Relaxed point defects in SiSe (P21/c)

Each is one defect in a periodic cell, named by the atoms that it adds and removes. Nearby atoms may have rearranged, and its site needn't be the most stable one. Unless it was free, the lattice is the bulk crystal's, which may come from another functional.

One interstitial H atom (HSe24Si24, charge +1), loosely relaxed in r2SCAN+rVV10:
49
Lattice="1.7483 7.9042 -6.7568 -7.3343 7.9042 -0.0005 5.5861 7.9042 6.7572" pbc="T T T"
Se -3.493 12.816 -6.221
Si 0.65 6.887 -5.223
Si 0.68 10.879 -5.23
Si 1.869 8.882 -4.84
Se -1.154 10.515 -3.894
Se -1.131 14.488 -3.897
Se -4.413 9.221 -2.851
Se 2.919 9.209 -2.832
Se -4.409 13.161 -2.828
Se 2.938 13.155 -2.844
Si -0.191 2.973 -1.846
Si -0.176 6.907 -1.835
Si -0.169 10.857 -1.834
Si -0.154 14.804 -1.835
Si -0.155 18.738 -1.824
Si 1.068 4.928 -1.505
Si 1.068 8.878 -1.496
Si 1.086 12.827 -1.52
Si 1.104 16.777 -1.525
Se -2.051 3.277 -0.531
Se -2.025 7.251 -0.511
Se -2.024 11.203 -0.519
Se 5.286 15.137 -0.531
Se -2.02 15.163 -0.541
Se -2.017 19.113 -0.531
Se 2.05 4.521 0.54
H -5.229 7.002 0.541
Se 2.069 8.533 0.541
Se -5.285 8.628 0.537
Se 2.081 12.541 0.534
Se 2.105 16.582 0.538
Si -1.027 6.909 1.536
Si -1.027 10.857 1.528
Si -1.037 14.806 1.507
Si -1.018 18.747 1.504
Si 0.211 12.832 1.837
Si 0.22 16.776 1.833
Si 0.205 4.927 1.862
Si 0.215 8.881 1.859
Si 0.184 20.754 1.883
Se 4.457 10.575 2.833
Se -2.918 14.546 2.813
Se -2.879 10.59 2.867
Se 4.399 14.5 2.872
Se 1.2 9.227 3.909
Se 1.183 13.182 3.9
Si -1.964 14.789 4.883
Si -0.678 12.842 5.191
Si -0.715 16.78 5.151

One interstitial H atom (HSe24Si24, charge -1), relaxed in r2SCAN+rVV10:
49
Lattice="1.7483 7.9042 -6.7568 -7.3343 7.9042 -0.0005 5.5861 7.9042 6.7572" pbc="T T T"
Si 0.847 10.857 -5.496
Si 0.685 6.87 -5.227
Si 1.924 8.842 -4.926
Se -1.058 10.617 -3.974
Se -1.142 14.546 -3.915
Se 2.909 9.169 -2.868
Se -4.418 13.108 -2.868
Se -4.429 9.167 -2.846
Se 2.921 13.104 -2.838
Si -0.148 6.916 -1.851
Si -0.192 10.868 -1.905
Si -0.167 14.806 -1.851
Si -0.2 18.741 -1.849
Si -0.175 2.949 -1.539
Si 1.097 4.955 -1.473
Si 1.059 8.918 -1.53
Si 1.059 12.822 -1.518
Si 1.067 16.779 -1.525
Se -2.048 11.163 -0.552
Se -2.009 7.188 -0.523
Se -2.034 15.137 -0.543
Se 5.287 15.089 -0.529
Se -2.047 19.051 -0.518
H 0.333 2.965 0.081
Se -5.286 8.472 0.528
Se 2.073 8.728 0.529
Se 2.056 12.593 0.544
Se 2.049 16.488 0.535
Se 2.038 20.422 0.53
Se 2.194 4.962 0.552
Si -1.014 6.908 1.532
Si -1.075 10.863 1.51
Si -1.068 14.809 1.524
Si -1.088 18.735 1.566
Si 0.263 4.949 1.809
Si 0.195 8.908 1.836
Si 0.175 12.835 1.84
Si 0.168 20.696 1.844
Si 0.179 16.78 1.852
Se -2.931 10.569 2.842
Se -2.929 14.505 2.844
Se 4.414 14.536 2.862
Se 4.488 10.568 2.955
Se 1.17 9.194 3.904
Se 1.147 13.129 3.905
Si -1.938 14.782 4.903
Si -0.703 12.806 5.233
Si -0.699 16.747 5.234
Se 3.329 11.09 6.171
